Relaxed point defects in Sn2Hf5N3 (R-3m)

Each is one defect in a periodic cell, named by the atoms that it adds and removes. Nearby atoms may have rearranged, and its site needn't be the most stable one. Unless it was free, the lattice is the bulk crystal's, which may come from another functional.

One N vacancy (Hf45N26Sn18), relaxed in r2SCAN:
89
Lattice="-3.2163 3.7139 17.331 -8.0408 -4.6423 17.331 -1.6082 -0.9285 34.6619" pbc="T T T"
Hf -3.237 -1.869 7.411
Hf -1.605 0.956 7.409
N -1.608 -0.928 8.627
Sn -3.222 -1.86 12.325
Sn -1.604 0.933 12.325
Hf -4.824 -2.785 14.713
Hf -3.216 0 14.713
N -6.432 -3.713 16.064
N -4.828 -0.929 16.067
N -1.61 -0.93 16.067
N -3.219 1.858 16.066
Hf -8.04 -4.642 17.329
Hf -6.433 -1.857 17.334
Hf -3.216 -1.857 17.331
Hf -4.824 0.927 17.331
Hf -1.608 0.929 17.328
N -4.822 -2.784 18.595
N -3.214 0.003 18.595
Hf -6.433 -3.714 19.947
Hf -4.825 -0.929 19.949
Hf -1.608 -0.928 19.949
Hf -3.217 1.857 19.945
Sn -8.05 -4.648 22.333
Sn -6.438 -1.859 22.337
Sn -3.211 -1.854 22.337
Sn -4.826 0.932 22.335
Hf -6.417 -3.705 24.718
Hf -8.026 -0.935 24.744
Hf -4.823 -0.944 24.718
Hf -1.62 -0.935 24.742
Hf -3.191 1.846 24.74
N -8.013 -2.833 25.996
N -4.824 -2.785 26.034
N -6.376 -0.001 25.998
N -3.273 0.001 25.995
Hf -8.056 -4.651 27.274
Hf -6.458 -1.846 27.253
Hf -3.196 -1.845 27.251
Hf -4.826 0.944 27.274
Sn -6.423 -3.708 29.66
Sn -8.051 -0.922 29.659
Sn -4.823 -0.932 29.658
Sn -1.599 -0.923 29.658
Sn -3.21 1.859 29.655
Hf -8.041 -4.642 32.046
Hf -9.649 -1.86 32.043
Hf -6.432 -1.857 32.047
Hf -3.217 -1.857 32.046
Hf -4.824 0.929 32.043
N -8.039 -2.783 33.398
N -4.824 -2.785 33.401
N -6.435 -0.003 33.398
N -3.217 -0.003 33.397
Hf -6.434 -3.715 34.664
Hf -8.041 -0.929 34.665
Hf -4.825 -0.927 34.662
Hf -3.216 1.857 34.659
N -8.042 -4.643 35.929
N -9.651 -1.86 35.926
N -6.43 -1.858 35.927
N -3.217 -1.857 35.923
N -4.821 0.929 35.926
Hf -8.041 -2.782 37.281
Hf -4.824 -2.785 37.278
Hf -6.433 0 37.28
Hf -3.217 -0.001 37.276
Sn -9.639 -3.72 39.665
Sn -6.442 -3.719 39.666
Sn -8.045 -0.933 39.668
Sn -4.822 -0.931 39.666
Hf -6.445 0.009 42.049
Hf -8.039 -2.77 42.075
N -9.676 -1.809 43.327
N -6.405 -1.808 43.329
N -4.852 0.879 43.326
Hf -9.664 -3.708 44.58
Hf -6.421 -3.707 44.582
Hf -8.044 -0.956 44.584
Hf -4.812 -0.938 44.605
Sn -8.04 -2.797 46.99
Sn -6.435 0.003 46.989
Hf -9.652 -3.712 49.374
Hf -8.04 -0.928 49.378
N -9.646 -1.857 50.729
N -9.652 -3.714 53.257
N -8.04 -0.925 53.258
Hf -9.646 -1.858 54.612
Sn -11.258 -2.773 56.996
Hf -11.259 -2.801 61.911
